Relaxed surfaces of MoAsAgS (P3m1)

Miller indices refer to the conventional cell with roughly a = 3.3 Å, c = 8.1 Å. A slab's termination, or an adsorbate's site, needn't be the most stable one. Unless it was free, the lattice is the bulk crystal's, which may come from another functional.

A (0001) slab (2 Ag, 2 As, 2 Mo and 2 S atoms), relaxed in r2SCAN+rVV10 with the first 3 atoms held:
8
Lattice="3.2686 0 0 -1.6343 2.8307 0 0 0 28.2395" pbc="T T F"
Ag 0 0 12.912
S 0 0 15.327
Mo 0 1.887 16.808
S 0 0 7.268
Mo 0 1.887 8.759
As 0 0 10.435
As 0 0 18.467
Ag 0 0 21.013

A (11-20) slab (7 Ag, 7 As, 7 Mo and 7 S atoms), relaxed in r2SCAN+rVV10:
28
Lattice="5.6614 0 0 0 8.0374 0 0 0 24.3858" pbc="T T F"
S 0.001 6.59 7.175
As 0.044 1.714 7.297
Mo 1.799 0.041 7.571
Ag 0.059 4.197 7.74
S 2.871 6.478 8.923
Mo 4.652 8.029 8.888
As 2.875 1.733 8.962
Ag 2.831 4.143 9.219
S 5.645 6.546 10.534
Mo 1.917 7.995 10.531
As 0.001 1.611 10.556
Ag 5.659 4.11 10.642
As 2.825 1.622 12.193
Ag 2.795 4.102 12.193
S 2.804 6.516 12.193
Mo 4.694 7.997 12.193
Ag 5.659 4.11 13.744
As 0.001 1.611 13.83
S 5.645 6.546 13.852
Mo 1.917 7.995 13.855
Ag 2.831 4.143 15.167
As 2.875 1.733 15.423
S 2.871 6.478 15.463
Mo 4.652 8.029 15.498
Ag 0.059 4.197 16.646
Mo 1.799 0.041 16.814
As 0.044 1.714 17.089
S 0.001 6.59 17.211

A (01-13) slab (14 Ag, 14 As, 14 Mo and 14 S atoms), relaxed in r2SCAN+rVV10 with the first 24 atoms held:
56
Lattice="6.5372 0 0 -1.6343 11.6925 0 0 0 26.6817" pbc="T T F"
Mo 1.634 4.794 11.182
Mo 4.903 4.794 11.182
As 1.634 7.308 11.271
As 4.903 7.308 11.271
Ag 0 11.068 11.417
Ag 3.269 11.068 11.417
S 0 3.091 11.608
S 3.269 3.091 11.608
Mo 0 6.85 13.127
Mo 3.269 6.85 13.127
As 0 9.364 13.217
As 3.269 9.364 13.217
Ag 0 1.431 13.363
Ag 3.269 1.431 13.363
S 1.634 5.147 13.554
S 4.903 5.147 13.554
Mo 1.634 8.906 15.073
Mo 4.903 8.906 15.073
As 1.634 11.42 15.162
As 4.903 11.42 15.162
Ag 1.634 3.487 15.308
Ag 4.903 3.487 15.308
S 0 7.203 15.5
S 3.269 7.203 15.5
As 1.59 2.733 7.14
As 4.949 2.727 7.145
S 4.903 10.237 7.057
S 1.63 10.608 7.637
Mo 1.309 0.395 7.826
Mo 5.226 0.387 7.833
Ag -0.147 7.504 8.105
Ag 3.408 7.487 8.117
Mo -0.001 2.696 9.245
Mo 3.268 2.677 9.204
As 0 5.228 9.264
As 3.269 5.199 9.262
Ag 4.899 9.385 9.549
Ag 1.635 9.184 9.591
S 1.63 1.13 9.931
S 4.905 1.132 9.935
Mo -0.018 10.913 17.028
Mo 3.283 10.877 17.019
As 4.94 1.705 17.06
Ag 1.795 5.818 17.139
Ag 4.876 5.955 17.066
As 1.694 1.799 17.175
S 1.612 9.19 17.469
S 4.915 9.176 17.473
Ag -0.051 3.956 17.832
Ag 3.49 3.963 18.287
Mo 3.374 1.16 18.949
Mo -0.037 1.217 18.974
S 3.318 11.136 19.447
S 0.015 11.264 19.452
As 0.4 3.223 20.301
As 4.569 2.657 20.447

A (01-13) slab (14 Ag, 14 As, 14 Mo and 14 S atoms), relaxed in r2SCAN+rVV10 with the first 24 atoms held:
56
Lattice="6.5372 0 0 -1.6343 11.6925 0 0 0 26.6817" pbc="T T F"
Mo 1.634 4.794 11.182
Mo 4.903 4.794 11.182
As 1.634 7.308 11.271
As 4.903 7.308 11.271
Ag 0 11.068 11.417
Ag 3.269 11.068 11.417
S 0 3.091 11.608
S 3.269 3.091 11.608
Mo 0 6.85 13.127
Mo 3.269 6.85 13.127
As 0 9.364 13.217
As 3.269 9.364 13.217
Ag 0 1.431 13.363
Ag 3.269 1.431 13.363
S 1.634 5.147 13.554
S 4.903 5.147 13.554
Mo 1.634 8.906 15.073
Mo 4.903 8.906 15.073
As 1.634 11.42 15.162
As 4.903 11.42 15.162
Ag 1.634 3.487 15.308
Ag 4.903 3.487 15.308
S 0 7.203 15.5
S 3.269 7.203 15.5
As 1.584 2.717 7.144
As 4.953 2.718 7.142
S 4.905 10.22 7.051
S 1.635 10.598 7.636
Mo 1.301 0.377 7.837
Mo 5.237 0.377 7.835
Ag -0.152 7.508 8.107
Ag 3.414 7.494 8.119
Mo 0 2.695 9.246
Mo 3.27 2.678 9.2
As 0 5.228 9.262
As 3.269 5.202 9.26
Ag 1.635 9.184 9.594
Ag 4.899 9.392 9.554
S 1.633 1.132 9.935
S 4.906 1.131 9.934
Mo -0.012 10.905 17.023
Mo 3.273 10.874 17.015
As 4.945 1.704 17.058
Ag 1.755 5.854 17.118
Ag 4.87 5.943 17.07
As 1.692 1.785 17.168
S 1.615 9.181 17.472
S 4.913 9.177 17.471
Ag -0.031 3.949 17.825
Ag 3.418 3.955 18.231
Mo 3.377 1.164 18.944
Mo -0.035 1.224 18.979
S 3.319 11.143 19.447
S 0.015 11.268 19.447
As 0.384 3.228 20.307
As 4.539 2.695 20.421

A (01-12) slab (14 Ag, 14 As, 14 Mo and 14 S atoms), relaxed in r2SCAN+rVV10 with the first 24 atoms held:
56
Lattice="6.5372 0 0 0 9.8311 0 0 0 29.9375" pbc="T T F"
Mo 1.634 3.8 11.918
Mo 4.903 3.8 11.918
S 0 2.046 12
S 3.269 2.046 12
As 1.634 6.247 12.503
As 4.903 6.247 12.503
Ag 0 0.072 13.391
Ag 3.269 0.072 13.391
Mo 0 5.43 14.233
Mo 3.269 5.43 14.233
S 1.634 3.676 14.314
S 4.903 3.676 14.314
As 0 7.877 14.818
As 3.269 7.877 14.818
Ag 1.634 1.702 15.705
Ag 4.903 1.702 15.705
Mo 1.634 7.06 16.547
Mo 4.903 7.06 16.547
S 0 5.307 16.628
S 3.269 5.307 16.628
As 1.634 9.507 17.132
As 4.903 9.507 17.132
Ag 0 3.332 18.019
Ag 3.269 3.332 18.019
S 0.002 8.503 6.756
S 3.269 8.669 7.393
As 1.608 2.741 7.6
As 4.938 2.739 7.598
Mo 1.388 0.315 7.744
Mo 5.152 0.313 7.745
Ag 0.001 6.907 8.798
Ag 3.27 6.771 8.901
Mo 0.002 2.129 9.618
Mo 3.27 2.118 9.591
S 1.633 0.434 9.964
S 4.908 0.434 9.966
As 0.001 4.639 10.129
As 3.269 4.589 10.132
Ag 1.617 8.249 11.157
Ag 4.92 8.249 11.157
S 1.599 6.912 18.928
S 4.944 6.955 18.921
Mo 0.02 8.723 18.879
Mo 3.254 8.66 18.864
As 3.219 1.27 19.412
As 6.468 1.343 19.548
Ag 3.322 5.435 20.243
Ag 6.393 5.27 20.258
Ag 1.701 3.325 20.655
Ag 4.72 3.242 21.053
Mo 1.668 0.413 21.199
Mo 4.779 0.362 21.157
S 3.208 8.4 21.325
S 6.512 8.532 21.331
As 3.63 1.582 22.915
As 1.21 2.063 22.917

A (0001) slab (8 Ag, 8 As, 8 Mo and 8 S atoms), relaxed in r2SCAN+rVV10 with the first 12 atoms held:
32
Lattice="3.2686 0 0 0 11.3228 0 0 0 28.2395" pbc="T T F"
Ag 0 0 12.912
Ag 1.634 2.831 12.912
Ag 0 5.661 12.912
Ag 1.634 8.492 12.912
S 0 0 15.327
S 1.634 2.831 15.327
S 0 5.661 15.327
S 1.634 8.492 15.327
Mo 0 1.887 16.808
Mo 1.634 4.718 16.808
Mo 0 7.549 16.808
Mo 1.634 10.379 16.808
S 1.634 2.835 7.223
S 1.634 8.495 7.223
S 0 0.026 7.286
S 0 5.687 7.286
Mo 1.634 4.67 8.744
Mo 1.634 10.331 8.743
Mo 0 1.948 8.76
Mo 0 7.609 8.76
As 0 0.008 10.405
As 0 5.67 10.406
As 1.634 2.84 10.459
As 1.634 8.501 10.459
As 0 0.025 18.432
As 1.634 2.847 18.512
As 0 5.633 18.518
As 1.634 8.447 18.523
Ag 1.634 10.376 20.354
Ag 0 1.419 20.691
Ag 0 4.254 20.72
Ag 1.634 2.809 22.441
